Relaxed structures from a DFT study of Hf on Al's site in GaAlAs2 (P-4m2)

They can include metastable forms and reference structures, such as a clean host or a free molecule. Learned potentials proposed many of the starting structures, and made any amorphous part.

A periodic cell (Al11As24Ga12Hf, charge +1), relaxed in r2SCAN:
48
Lattice="-4.0142 -8.0284 -5.6691 4.0142 -8.0284 5.6691 -8.0284 4.0142 5.6691" pbc="T T T"
Al -6.059 -6.029 -2.827
Hf -2.009 -6.011 -2.806
As -2.019 -12.049 -1.434
As -2.011 -8.114 -1.351
As -6.027 -8.031 -1.426
As -6.021 -4.015 -1.439
As -2.003 -3.911 -1.344
Ga -4.066 -8.044 0.045
Ga -8.027 -4.061 -0.036
Ga -4.061 -3.999 0.041
As -0.076 -14.052 1.367
As -4.026 -10.054 1.437
As -0.003 -10.044 1.432
As -8.014 -6.03 1.416
As -4.007 -6.021 1.428
As 0.007 -6.014 1.428
As -7.966 -2.007 1.359
As -4.015 -1.993 1.44
As 0.003 -1.983 1.439
Al -6.034 -10.041 2.835
Al -2.015 -10.029 2.835
Al -10.021 -6.045 2.813
Al -6.015 -6.022 2.834
Al -1.998 -6.012 2.834
Al -2.005 -2.012 2.844
Al -6.005 -2.007 2.861
As -6.028 -12.049 4.235
As -6.025 -8.032 4.232
As -1.992 -8.022 4.231
As 1.987 -8.02 4.236
As -6.015 -4.023 4.245
As -2.007 -4.014 4.242
As -6.017 0.009 4.244
Ga -8.035 -7.989 5.632
Ga -4.005 -7.987 5.624
Ga -0.006 -8.028 5.675
Ga -7.984 -4.018 5.704
Ga -4.007 -4.012 5.667
Ga -0.006 -4.011 5.664
Ga -7.976 0.019 5.709
Ga -4.013 -0.007 5.668
As -4.006 -6.02 7.08
As -0.013 -6.018 7.078
As -4.016 -2.01 7.085
Al -6.013 -5.992 8.477
Al -2.007 -6.023 8.497
Al -6.012 -2.006 8.498
Ga -4.026 -4.049 11.295

A periodic cell (Al11As24Ga12Hf, charge -1, atomic moments summing to 1 μB), relaxed in r2SCAN:
48
Lattice="-4.0142 -8.0284 -5.6691 4.0142 -8.0284 5.6691 -8.0284 4.0142 5.6691" pbc="T T T"
Al -6.047 -6.034 -2.851
Hf -2.046 -6.006 -2.863
Al -2.001 -10.008 -2.815
As -2.029 -12.033 -1.456
As -6.009 -8.017 -1.405
As -5.988 -4.033 -1.447
As -1.998 -8.081 -1.338
As -1.992 -3.936 -1.333
Ga -4.009 -12.045 0.006
Ga -8.026 -8.018 0.005
Ga 0.015 -8.05 0.048
Ga -7.991 -4.032 -0.03
Ga 0.021 -3.973 0.047
Ga -4.007 -8.053 0.062
Ga -4.011 -3.991 0.052
As -0.13 -14.06 1.307
As 0.011 -10.069 1.433
As -8.034 -6.017 1.42
As -4.022 -6.016 1.442
As 0.009 -6.007 1.415
As -7.951 -2.011 1.351
As 0.01 -1.971 1.447
As -4.031 -10.069 1.457
As -4.014 -1.977 1.455
Al -6.039 -10.051 2.848
Al -1.996 -10.052 2.83
Al 2.012 -10.052 2.842
Al -6.028 -6.016 2.838
Al -1.991 -6.004 2.819
Al 2 -6.017 2.832
Al -6.02 -1.995 2.849
Al -1.996 -1.989 2.853
As -6.027 -12.062 4.238
As -6.023 -8.025 4.229
As -1.978 -8.018 4.198
As 1.994 -8.034 4.208
As -2.005 -4.008 4.247
As -6.027 -4.012 4.25
As -6.026 0.011 4.254
Ga -8.05 -8.004 5.627
Ga -3.975 -8.025 5.63
Ga 0.008 -8.032 5.663
Ga -4.017 -4.019 5.672
As -4.028 -6.031 7.071
As -0.029 -6.031 7.081
As -4.019 -2.007 7.085
Al -2.03 -6.026 8.492
Ga -4.036 -4.05 11.297

A periodic cell (Al11As24Ga12Hf, charge -3, atomic moments summing to 0.9 μB), relaxed in r2SCAN:
48
Lattice="-4.0142 -8.0284 -5.6691 4.0142 -8.0284 5.6691 -8.0284 4.0142 5.6691" pbc="T T T"
Hf -2.33 -5.966 -2.963
Al -2.011 -9.954 -2.823
Al -5.951 -6.038 -2.791
As -2.023 -11.997 -1.483
As -5.997 -8.032 -1.371
As -1.995 -7.986 -1.4
As -5.955 -4.024 -1.423
As -1.981 -3.982 -1.353
Ga -3.965 -12.066 0.041
Ga -0.001 -8.056 0.035
Ga -8.019 -8.012 0.027
Ga -7.952 -3.962 0.039
Ga -3.954 -8.05 0.063
Ga -3.952 -3.986 0.063
Ga 0.018 -3.961 0.061
As -0.305 -14.104 1.11
As -0.005 -10.094 1.416
As -8.036 -6.01 1.442
As -4.012 -6.013 1.447
As 0.013 -6.009 1.406
As -4.019 -10.075 1.47
As -8.074 -1.978 1.491
As -4.033 -1.965 1.481
As -0.01 -1.949 1.454
Al -6.021 -10.055 2.849
Al -1.982 -10.07 2.838
Al 1.992 -10.122 2.816
Al -6.009 -6.014 2.832
Al -1.977 -6.015 2.822
Al 1.994 -6.013 2.836
Al -6.045 -1.977 2.855
Al -2.008 -1.979 2.866
As -5.989 -12.069 4.234
As 1.967 -8.081 4.15
As -5.99 -8.021 4.215
As -1.963 -8.034 4.204
As -6.018 -4.009 4.244
As -1.97 -4.012 4.246
As -6.022 0.022 4.267
Ga -8.014 -7.995 5.595
Ga -3.956 -8.062 5.677
Ga 0.03 -8.026 5.682
Ga -3.995 -4.025 5.671
As -4.03 -6.031 7.087
As 0.012 -6.046 7.129
As -4.017 -2.011 7.1
Al -2.013 -6.028 8.489
Ga -4.029 -4.118 11.215

A periodic cell (Al11As24Ga12Hf, charge -3, atomic moments summing to 1.8 μB), relaxed in r2SCAN:
48
Lattice="-4.0142 -8.0284 -5.6691 4.0142 -8.0284 5.6691 -8.0284 4.0142 5.6691" pbc="T T T"
Hf -2.337 -6.048 -2.872
Al -2.02 -9.937 -2.846
Al -5.818 -6.035 -2.803
As -2.091 -11.984 -1.539
As -5.987 -8.023 -1.385
As -5.966 -4.026 -1.404
As -1.971 -8.065 -1.308
As -1.983 -3.99 -1.348
Ga -3.978 -12.067 0.042
Ga -7.983 -3.981 0.014
Ga -3.979 -8.06 0.063
Ga 0.026 -8.067 0.09
Ga -3.966 -3.965 0.059
Ga 0.015 -3.95 0.058
As -0.219 -14.003 1.056
As -0.002 -10.128 1.416
As -8.032 -6.015 1.42
As -3.997 -6.006 1.428
As 0.013 -5.995 1.405
As -0.008 -1.911 1.428
As -4.022 -10.078 1.48
As -8.1 -2.017 1.489
As -4.031 -1.956 1.492
Al 1.996 -10.12 2.822
Al -6.003 -6 2.821
Al -1.973 -6.006 2.831
Al 1.984 -6.026 2.839
Al -6.032 -10.056 2.861
Al -1.984 -10.065 2.853
Al -6.071 -1.994 2.853
Al -1.996 -1.978 2.871
As -6.003 -12.077 4.228
As 1.955 -8.077 4.164
As -5.979 -8.007 4.206
As -1.957 -8.015 4.213
As -6.029 -4.01 4.261
As -1.985 -4.006 4.262
As -6.041 0.013 4.255
Ga -8.074 -7.949 5.478
Ga -3.967 -8.092 5.675
Ga 0.029 -8.013 5.701
Ga -4.01 -4.032 5.68
Ga -4.008 -0.013 5.671
As -4.013 -6.05 7.082
As -4.028 -2.022 7.116
As 0.074 -6.035 7.155
Al -1.985 -6.043 8.483
Ga -4.05 -4.05 11.214

A periodic cell (Al11As24Ga12Hf, charge -2, atomic moments summing to 0.5 μB), relaxed in r2SCAN:
48
Lattice="-4.0142 -8.0284 -5.6691 4.0142 -8.0284 5.6691 -8.0284 4.0142 5.6691" pbc="T T T"
Hf -2.105 -6.019 -2.859
Al -2.011 -9.994 -2.813
Al -6.049 -6.042 -2.845
As -2.029 -12.031 -1.463
As -5.969 -4.039 -1.454
As -5.997 -8.02 -1.394
As -1.971 -3.957 -1.352
As -1.993 -8.079 -1.334
Ga -3.997 -12.051 0.02
Ga -8.017 -8.016 0.016
Ga -7.967 -4.022 -0.012
Ga 0.017 -8.06 0.065
Ga -3.985 -8.043 0.092
Ga -3.982 -3.993 0.058
Ga 0.034 -3.966 0.056
As -0.166 -14.069 1.293
As 0.005 -10.083 1.439
As -8.05 -6.018 1.434
As 0.006 -6.009 1.417
As -8.007 -2.019 1.392
As -4.033 -10.074 1.465
As -4.037 -6.005 1.465
As -4.036 -1.976 1.464
As -0.009 -1.963 1.46
Al -6.037 -10.06 2.845
Al -1.99 -10.062 2.827
Al -6.041 -6.02 2.843
Al -1.991 -6.01 2.819
Al 2 -6.026 2.831
Al -6.043 -2.002 2.85
Al -2.009 -1.986 2.859
As -6.014 -12.069 4.234
As 1.999 -8.054 4.198
As -6.017 -8.033 4.22
As -1.971 -8.029 4.184
As -1.998 -4.013 4.248
As -6.02 0.006 4.25
As -6.031 -4.017 4.254
Ga -8.036 -8.009 5.624
Ga -3.959 -8.045 5.646
Ga 0.017 -8.038 5.663
Ga -4.015 -4.028 5.675
As -4.032 -6.035 7.077
As -0.035 -6.042 7.087
As -4.021 -2.015 7.085
Al -6.015 -6.058 8.503
Al -2.032 -6.028 8.492
Ga -4.021 -4.056 11.294

A periodic cell (Al11As24Ga12Hf, charge -2, atomic moments summing to 1.4 μB), relaxed in r2SCAN:
48
Lattice="-4.0142 -8.0284 -5.6691 4.0142 -8.0284 5.6691 -8.0284 4.0142 5.6691" pbc="T T T"
Hf -2.235 -5.999 -2.964
Al -1.999 -9.958 -2.816
Al -5.996 -6.04 -2.808
As -2.03 -12.005 -1.48
As -5.998 -8.028 -1.38
As -1.985 -8.009 -1.368
As -5.974 -4.032 -1.421
As -1.976 -3.993 -1.363
Ga -3.985 -12.062 0.029
Ga -8.021 -8.011 0.016
Ga 0.004 -8.047 0.049
Ga -7.981 -3.99 0.003
Ga -3.965 -3.995 0.038
Ga -3.968 -8.059 0.054
Ga 0.011 -3.958 0.059
As -0.263 -14.069 1.161
As 0.004 -10.084 1.424
As -8.026 -6.005 1.43
As -4.006 -6.017 1.431
As 0.015 -6.006 1.413
As -8.003 -2 1.431
As -4.022 -10.078 1.468
As -4.012 -1.982 1.47
As 0.007 -1.946 1.458
Al -1.992 -10.065 2.843
Al 1.998 -10.095 2.836
Al -6.005 -6.007 2.832
Al -1.983 -6.012 2.825
Al 1.995 -6.017 2.84
Al -6.029 -10.054 2.854
Al -6.025 -1.984 2.857
Al -1.999 -1.98 2.866
As -6.012 -12.068 4.242
As 1.974 -8.063 4.18
As -6.001 -8.018 4.222
As -1.975 -8.029 4.214
As -6.023 -4.01 4.255
As -1.984 -4.01 4.253
As -6.026 0.016 4.268
Ga -8.04 -7.979 5.59
Ga -3.969 -8.048 5.661
Ga 0.016 -8.037 5.684
Ga -4.007 -4.02 5.672
As -4.025 -6.03 7.08
As -0.006 -6.044 7.11
As -4.018 -2.007 7.097
Al -2.019 -6.033 8.496
Ga -4.041 -4.09 11.252

A periodic cell (Al11As24Ga12Hf, atomic moments summing to 0.6 μB), relaxed in r2SCAN:
48
Lattice="-4.0142 -8.0284 -5.6691 4.0142 -8.0284 5.6691 -8.0284 4.0142 5.6691" pbc="T T T"
Al -6.038 -6.03 -2.848
Hf -2.037 -6.003 -2.813
As -2.019 -12.036 -1.451
As -5.992 -4.026 -1.452
As -6.012 -8.018 -1.419
As -1.994 -8.113 -1.331
As -1.993 -3.903 -1.326
Ga -4.008 -12.038 -0.004
Ga -7.997 -4.037 -0.044
Ga -4.033 -3.985 0.049
Ga -4.032 -8.051 0.051
As -0.095 -14.052 1.321
As -7.965 -2.015 1.348
As -4.021 -10.059 1.448
As 0.015 -10.06 1.435
As -8.026 -6.02 1.409
As -4.014 -6.016 1.434
As 0.017 -6.01 1.416
As -4.018 -1.977 1.45
As 0.008 -1.975 1.449
Al -6.031 -10.047 2.836
Al -1.995 -10.042 2.829
Al -10.019 -6.017 2.828
Al -6.023 -6.016 2.827
Al -1.989 -6.006 2.819
Al -6.022 -2 2.849
Al -2.001 -1.995 2.849
As -6.021 -12.06 4.226
As -6.018 -8.025 4.22
As -1.979 -8.019 4.204
As 2.001 -8.028 4.217
As -6.018 -4.016 4.242
As -1.997 -4.01 4.237
As -6.023 0.01 4.242
Ga -8.036 -7.997 5.617
Ga -3.983 -8.022 5.618
Ga 0.006 -8.03 5.659
Ga -7.989 -4.037 5.71
Ga -4.005 -4.017 5.659
Ga -7.987 0.04 5.711
Ga -4.011 0.002 5.662
As -4.013 -6.032 7.065
As -0.01 -6.025 7.074
As -4.01 -2.01 7.078
Al -6.004 -6.014 8.488
Al -2.012 -6.027 8.483
Al -6.012 -2.002 8.492
Ga -4.022 -4.046 11.29

A periodic cell (Al23As48Ga24Hf, charge -1, atomic moments summing to 1.1 μB), relaxed in r2SCAN:
96
Lattice="8.0284 0 -11.3381 4.0142 12.0426 -5.6691 8.0284 4.0142 11.3381" pbc="T T T"
Al 10.047 10.039 -14.16
As 10.043 8.03 -12.754
As 10.042 12.046 -12.746
As 14.05 11.956 -12.699
Ga 8.031 8.017 -11.342
Ga 12.047 8.019 -11.332
Ga 8.031 12.036 -11.336
Ga 12.033 12.014 -11.295
As 7.95 2 -9.982
As 8.032 6.023 -9.908
As 12.044 6.021 -9.905
As 8.032 10.028 -9.915
As 12.042 10.008 -9.881
As 16.059 14.039 -9.901
Hf 10.031 2.034 -8.477
Al 6.031 6.019 -8.494
Al 10.038 6.051 -8.512
Al 6.027 10.03 -8.506
Al 10.036 10.032 -8.505
Al 14.054 10.028 -8.481
Al 14.057 14.05 -8.49
As 6.03 4.013 -7.081
As 6.03 8.031 -7.085
As 10.034 8.045 -7.091
As 14.054 8.025 -7.074
As 6.028 12.039 -7.098
As 10.054 12.046 -7.117
As 14.057 12.046 -7.08
As 10.039 4.13 -6.991
Ga 4.024 4.01 -5.662
Ga 4.023 8.024 -5.664
Ga 8.037 8.028 -5.663
Ga 12.038 8.029 -5.667
Ga 8.056 12.012 -5.702
Ga 12.041 12.044 -5.675
Ga 16.067 12.043 -5.665
Ga 8.005 4.028 -5.613
Ga 12.071 4.029 -5.614
As 4.023 2.007 -4.241
As 8.033 2.006 -4.224
As 4.02 6.023 -4.238
As 8.022 6.044 -4.214
As 12.053 6.046 -4.211
As 4.02 10.033 -4.237
As 8.029 10.037 -4.235
As 12.035 10.046 -4.246
As 16.06 10.044 -4.236
As 12.057 14.053 -4.241
As 16.069 14.052 -4.233
Al 2.018 2.006 -2.833
Al 6.027 2.011 -2.838
Al 2.013 6.021 -2.831
Al 6.02 6.024 -2.825
Al 10.036 6.021 -2.816
Al 14.059 6.03 -2.824
Al 6.023 10.01 -2.834
Al 10.034 10.037 -2.828
Al 14.039 10.045 -2.847
Al 10.061 14.045 -2.823
Al 14.059 14.051 -2.83
As 2.012 4.019 -1.428
As 6.041 4.021 -1.438
As 10.039 4.014 -1.408
As 14.033 4.008 -1.441
As 6.02 8.018 -1.411
As 10.029 8.034 -1.411
As 14.027 8.049 -1.435
As 10.035 12.043 -1.413
As 14.05 12.044 -1.422
Ga 4.038 4.026 -0.029
Ga 8.029 4.017 0.005
Ga 12.046 4.012 0.006
Ga 8.022 8.02 0.009
Ga 12.035 8.037 0.004
Ga 16.04 8.047 -0.036
Ga 8.045 12.005 0.036
Ga 12.044 12.039 -0.002
As 4.088 1.996 1.368
As 8.023 6.022 1.441
As 12.032 6.028 1.428
As 12.05 10.043 1.438
As 12.043 14.047 1.428
As 8.043 10.012 1.467
Al 6.016 6.02 2.846
Al 10.03 6.019 2.841
Al 14.029 6.016 2.845
Al 10.033 14.038 2.83
Al 10.051 10.023 2.858
As 6.019 4.014 4.258
As 10.034 4.016 4.255
As 10.042 8.02 4.264
As 10.046 12.042 4.254
Ga 12.028 16.021 5.633
Ga 8.03 4.013 5.676
Ga 8.033 8.028 5.681
As 8.035 6.024 7.105

A periodic cell (Al23As48Ga24Hf, charge +1), relaxed in r2SCAN:
96
Lattice="8.0284 0 -11.3381 4.0142 12.0426 -5.6691 8.0284 4.0142 11.3381" pbc="T T T"
As 10.031 8.031 -12.764
As 10.026 12.041 -12.76
As 14.049 11.954 -12.683
Ga 12.036 8.034 -11.349
Ga 11.99 12.03 -11.295
As 7.939 2.011 -9.992
As 8.024 6.034 -9.915
As 12.046 6.033 -9.916
As 8.026 10.036 -9.917
As 12.04 10.02 -9.902
As 16.058 14.046 -9.908
Hf 10.034 2.009 -8.503
Al 10.035 6.065 -8.519
Al 10.028 10.035 -8.506
Al 14.053 10.041 -8.495
As 6.012 4.02 -7.092
As 6.017 8.03 -7.093
As 10.037 8.043 -7.083
As 14.051 8.032 -7.092
As 6.021 12.044 -7.103
As 10.049 12.043 -7.103
As 14.05 12.047 -7.088
As 10.039 4.107 -7.014
Ga 8.023 8.03 -5.68
Ga 12.05 8.032 -5.67
Ga 8.038 11.995 -5.709
Ga 12.046 12.042 -5.667
Ga 16.057 12.041 -5.67
Ga 7.978 4.027 -5.63
Ga 12.096 4.028 -5.622
As 4.012 2.009 -4.253
As 16.06 14.049 -4.251
As 12.065 14.051 -4.253
As 8.027 2.008 -4.236
As 4.013 6.021 -4.249
As 8.027 6.04 -4.238
As 12.051 6.04 -4.228
As 4.011 10.025 -4.247
As 8.033 10.028 -4.244
As 12.043 10.036 -4.25
As 16.054 10.038 -4.25
Al 6.01 2.01 -2.837
Al 10.037 2.01 -2.825
Al 6.016 6.024 -2.839
Al 10.037 6.021 -2.828
Al 14.066 6.027 -2.83
Al 6.02 9.996 -2.849
Al 10.043 10.033 -2.835
Al 14.049 10.048 -2.843
Al 18.061 10.045 -2.844
Al 18.059 14.049 -2.837
Al 10.085 14.052 -2.819
Al 14.063 14.054 -2.831
As 2.008 4.02 -1.433
As 6.036 4.019 -1.432
As 10.034 4.016 -1.418
As 14.036 4.01 -1.434
As 6.022 8.017 -1.416
As 10.036 8.03 -1.424
As 14.033 8.041 -1.433
As 10.046 12.04 -1.422
As 14.051 12.047 -1.424
Ga 8.031 4.022 0.006
Ga 12.039 4.013 0.002
Ga 4.025 4.064 -0.039
Ga 8.033 8.024 -0.002
Ga 12.036 8.036 0.003
Ga 16.044 8.084 -0.042
Ga 8.08 12.024 0.041
Ga 12.053 12.044 0.004
Ga 16.053 12.053 -0.006
As 4.107 2.008 1.351
As 8.026 6.026 1.424
As 12.023 6.023 1.416
As 8.036 10.016 1.439
As 12.043 10.039 1.423
As 12.044 14.05 1.42
Al 6.024 6.029 2.836
Al 10.027 6.024 2.839
Al 14.005 6.022 2.846
Al 10.046 10.033 2.845
Al 14.045 10.041 2.833
Al 10.042 14.041 2.833
Al 14.049 14.045 2.828
As 6.031 4.021 4.249
As 10.036 4.017 4.247
As 10.034 12.042 4.247
As 10.032 8.028 4.25
Ga 12.032 16.007 5.629
Ga 8.038 4.016 5.674
Ga 12.032 4.012 5.671
Ga 8.026 8.034 5.669
Ga 12.032 8.032 5.67
Ga 12.038 12.035 5.663
As 8.032 6.025 7.087
Al 10.036 6.025 8.494

A periodic cell (Al23As48Ga24Hf, atomic moments summing to 0.6 μB), relaxed in r2SCAN:
96
Lattice="8.0284 0 -11.3381 4.0142 12.0426 -5.6691 8.0284 4.0142 11.3381" pbc="T T T"
Al 10.046 10.036 -14.168
As 10.042 8.029 -12.756
As 10.045 12.041 -12.754
As 14.053 11.954 -12.68
Ga 8.033 8.022 -11.337
Ga 12.046 8.026 -11.331
Ga 8.035 12.038 -11.338
Ga 12.027 12.018 -11.292
As 7.945 2.007 -9.991
As 8.034 6.017 -9.914
As 12.046 6.017 -9.914
As 8.031 10.03 -9.92
As 12.044 10.012 -9.888
As 16.061 14.041 -9.907
Hf 10.035 2.009 -8.495
Al 6.031 6.018 -8.497
Al 10.04 6.047 -8.504
Al 6.025 10.027 -8.509
Al 10.034 10.027 -8.504
Al 14.057 10.03 -8.486
Al 14.056 14.05 -8.494
As 6.034 4.013 -7.082
As 6.027 8.027 -7.087
As 10.037 8.039 -7.082
As 14.053 8.023 -7.079
As 6.025 12.034 -7.104
As 10.052 12.035 -7.114
As 14.056 12.044 -7.084
As 10.04 4.106 -7.009
Ga 4.027 4.01 -5.662
Ga 4.022 8.027 -5.662
Ga 8.032 8.031 -5.664
Ga 12.045 8.025 -5.661
Ga 8.05 12.018 -5.706
Ga 12.043 12.046 -5.673
Ga 16.065 12.041 -5.666
Ga 8.015 4.038 -5.619
Ga 12.067 4.034 -5.621
As 12.036 10.041 -4.254
As 4.021 2.002 -4.246
As 8.032 2.007 -4.233
As 4.019 6.02 -4.247
As 8.027 6.047 -4.218
As 12.057 6.038 -4.212
As 4.019 10.037 -4.248
As 8.034 10.037 -4.246
As 16.059 10.036 -4.246
As 12.061 14.048 -4.242
As 16.07 14.05 -4.244
Al 2.015 2.005 -2.836
Al 6.024 2.008 -2.835
Al 2.012 6.027 -2.838
Al 6.021 6.034 -2.829
Al 10.04 6.025 -2.815
Al 14.066 6.029 -2.821
Al 6.026 10.014 -2.839
Al 10.037 10.036 -2.831
Al 14.043 10.052 -2.849
Al 10.063 14.048 -2.823
Al 14.066 14.05 -2.83
As 2.01 4.02 -1.434
As 6.041 4.025 -1.441
As 10.041 4.014 -1.412
As 14.039 3.999 -1.444
As 6.023 8.026 -1.41
As 10.036 8.035 -1.41
As 14.037 8.053 -1.441
As 10.036 12.039 -1.415
As 14.054 12.044 -1.419
Ga 4.036 4.035 -0.036
Ga 8.03 4.013 0.005
Ga 12.05 4.015 0.004
Ga 8.03 8.025 0.012
Ga 12.046 8.031 0.006
Ga 16.041 8.052 -0.037
Ga 8.051 12.01 0.043
Ga 12.046 12.036 0
As 4.104 2.005 1.35
As 8.024 6.017 1.429
As 12.03 6.021 1.428
As 12.053 10.034 1.429
As 12.047 14.044 1.419
As 8.048 10.012 1.459
Al 6.019 6.018 2.843
Al 10.028 6.021 2.842
Al 14.03 6.02 2.843
Al 10.038 14.034 2.828
Al 10.056 10.026 2.857
As 6.02 4.013 4.257
As 10.04 4.013 4.252
As 10.045 8.021 4.264
As 10.046 12.04 4.256
Ga 12.028 16.033 5.631
Ga 8.033 4.012 5.671
Ga 8.034 8.025 5.678
As 8.036 6.017 7.096

A periodic cell (Al11As24Ga12Hf, charge -1, net moment 2 μB), relaxed in HSE06:
48
Lattice="-4.0142 -8.0284 -5.6691 4.0142 -8.0284 5.6691 -8.0284 4.0142 5.6691" pbc="T T T"
Hf -2.059 -6.001 -2.885
Al -1.994 -10.005 -2.805
Al -6.045 -6.038 -2.845
As -2.031 -12.036 -1.455
As -5.984 -4.031 -1.45
As -6.006 -8.025 -1.402
As -1.997 -8.072 -1.337
As -1.981 -3.944 -1.327
Ga -8.03 -8.018 0.001
Ga -7.985 -4.034 -0.028
Ga -4.005 -3.984 0.045
Ga -4.002 -8.05 0.06
Ga 0.011 -8.06 0.05
Ga 0.023 -3.964 0.056
As -0.144 -14.066 1.297
As -7.945 -2.009 1.343
As 0.015 -10.075 1.442
As -8.029 -6.019 1.426
As -4.018 -6.009 1.436
As 0.007 -6.01 1.409
As -4.035 -10.07 1.454
As -4.011 -1.975 1.455
As 0.018 -1.963 1.459
Al -6.042 -10.051 2.844
Al -1.999 -10.048 2.829
Al -6.022 -6.02 2.839
Al -1.991 -6.003 2.816
Al 1.997 -6.015 2.828
Al -6.018 -1.995 2.844
Al 2.015 -10.058 2.852
Al -1.994 -1.993 2.852
As -6.02 -12.054 4.243
As -6.023 -8.031 4.232
As -1.981 -8.015 4.198
As 1.987 -8.031 4.203
As -6.034 -4.013 4.246
As -2.009 -4.011 4.247
As -6.032 0.01 4.251
Ga -8.052 -8.008 5.628
Ga -3.978 -8.021 5.631
Ga 0.003 -8.028 5.663
Ga -4.024 -4.021 5.669
Ga 0 -4.023 5.675
As -4.025 -6.03 7.078
As -0.027 -6.031 7.09
As -4.022 -2.007 7.08
Al -2.028 -6.02 8.5
Ga -4.039 -4.053 11.291

A periodic cell (Al11As24Ga12Hf, net moment 1 μB), relaxed in HSE06:
48
Lattice="-4.0142 -8.0284 -5.6691 4.0142 -8.0284 5.6691 -8.0284 4.0142 5.6691" pbc="T T T"
Al -6.041 -6.038 -2.845
Hf -2.04 -6.004 -2.803
As -2.03 -12.034 -1.451
As -5.997 -4.03 -1.457
As -6.012 -8.023 -1.41
As -1.998 -8.122 -1.322
As -1.997 -3.892 -1.315
Ga -8 -4.036 -0.045
Ga -4.041 -3.987 0.049
Ga -4.033 -8.048 0.058
Ga 0.037 -3.976 0.052
As -0.103 -14.056 1.32
As -7.965 -2.014 1.343
As 0.006 -10.064 1.435
As -8.026 -6.016 1.411
As -4.022 -6.011 1.442
As 0.021 -6.012 1.424
As -4.031 -10.06 1.452
As -4.021 -1.986 1.457
As 0.006 -1.972 1.453
Al -6.038 -10.048 2.843
Al -2.003 -10.039 2.832
Al -10.022 -6.016 2.829
Al -6.029 -6.019 2.836
Al -1.991 -6.007 2.819
Al -6.028 -1.997 2.849
Al -2.004 -1.996 2.852
As -6.026 -12.06 4.232
As -6.021 -8.028 4.23
As -1.978 -8.015 4.207
As 1.987 -8.033 4.219
As -6.026 -4.013 4.241
As -2.008 -4.013 4.24
As -6.029 0.007 4.25
Ga -8.047 -8.003 5.617
Ga -3.982 -8.021 5.62
Ga 0 -8.032 5.671
Ga -7.994 -4.038 5.715
Ga -4.017 -4.019 5.663
Ga -0.004 -4.013 5.67
Ga -4.015 0.003 5.668
As -4.013 -6.034 7.07
As -0.017 -6.024 7.083
As -4.012 -2.011 7.079
Al -6.011 -6.014 8.487
Al -2.018 -6.029 8.493
Al -6.011 -2.004 8.499
Ga -4.033 -4.047 11.289

A periodic cell (Al11As24Ga12Hf, charge -3, net moment 2 μB), relaxed in HSE06:
48
Lattice="-4.0142 -8.0284 -5.6691 4.0142 -8.0284 5.6691 -8.0284 4.0142 5.6691" pbc="T T T"
Hf -2.355 -5.957 -2.967
Al -2.006 -9.947 -2.809
Al -5.946 -6.04 -2.788
As -2.022 -11.998 -1.475
As -5.998 -8.04 -1.373
As -1.987 -7.973 -1.394
As -5.953 -4.024 -1.423
As -1.964 -3.994 -1.344
Ga -3.967 -12.069 0.046
Ga -0.001 -8.064 0.038
Ga -8.027 -8.007 0.024
Ga -7.947 -3.959 0.041
Ga -3.955 -8.047 0.054
Ga -3.946 -3.988 0.056
Ga 0.022 -3.956 0.072
As -0.321 -14.107 1.096
As -0.004 -10.096 1.428
As -8.039 -6.005 1.442
As -4.011 -6.015 1.441
As 0.019 -6.013 1.401
As -4.023 -10.07 1.467
As -8.08 -1.983 1.495
As -4.027 -1.966 1.476
As 0.003 -1.939 1.456
Al -6.024 -10.055 2.848
Al -1.988 -10.065 2.842
Al 1.998 -10.138 2.821
Al -6.009 -6.017 2.83
Al -1.975 -6.006 2.816
Al 1.998 -6.011 2.838
Al -6.047 -1.975 2.846
Al -2.002 -1.984 2.86
As 1.955 -8.085 4.144
As -5.978 -12.066 4.238
As -5.982 -8.024 4.217
As -1.968 -8.022 4.202
As -6.022 -4.006 4.238
As -1.973 -4.01 4.254
As -6.031 0.022 4.264
Ga -8.009 -7.991 5.597
Ga -3.957 -8.073 5.682
Ga 0.022 -8.021 5.683
Ga -4.002 -4.029 5.674
As -4.026 -6.043 7.085
As 0.018 -6.048 7.138
As -4.019 -2.008 7.091
Al -2.011 -6.025 8.49
Ga -4.033 -4.118 11.202

A periodic cell (Al11As24Ga12Hf, charge -2, net moment 1 μB), relaxed in HSE06:
48
Lattice="-4.0142 -8.0284 -5.6691 4.0142 -8.0284 5.6691 -8.0284 4.0142 5.6691" pbc="T T T"
Hf -2.129 -6.009 -2.874
Al -2 -9.989 -2.803
Al -6.046 -6.049 -2.841
As -2.032 -12.032 -1.462
As -5.974 -4.038 -1.46
As -5.991 -8.028 -1.388
As -1.987 -8.066 -1.333
As -1.968 -3.958 -1.338
Ga -4.008 -12.055 0.014
Ga -8.019 -8.014 0.014
Ga -7.965 -4.022 -0.008
Ga 0.018 -8.068 0.065
Ga -3.979 -8.049 0.091
Ga -3.989 -3.989 0.053
Ga 0.033 -3.961 0.063
As -0.181 -14.076 1.279
As 0.013 -10.088 1.446
As -8.043 -6.018 1.437
As 0.008 -6.011 1.411
As -8.005 -2.019 1.39
As -4.038 -10.081 1.467
As -4.03 -6.002 1.455
As -4.032 -1.976 1.464
As 0.007 -1.959 1.468
Al -6.043 -10.057 2.844
Al -1.991 -10.058 2.825
Al -6.032 -6.026 2.84
Al -1.988 -6.009 2.815
Al 1.999 -6.024 2.828
Al -6.041 -2 2.844
Al -2.003 -1.987 2.854
As -6.007 -12.062 4.238
As 1.991 -8.05 4.196
As -6.013 -8.035 4.228
As -1.97 -8.025 4.187
As -6.036 -4.018 4.245
As -2.008 -4.013 4.243
As -6.025 0.005 4.252
Ga -8.039 -8.012 5.624
Ga -3.958 -8.046 5.65
Ga 0.014 -8.032 5.667
Ga -4.024 -4.03 5.673
As -4.03 -6.036 7.079
As -0.032 -6.036 7.096
As -4.024 -2.014 7.08
Al -6.01 -6.063 8.512
Al -2.032 -6.024 8.498
Ga -4.023 -4.064 11.287
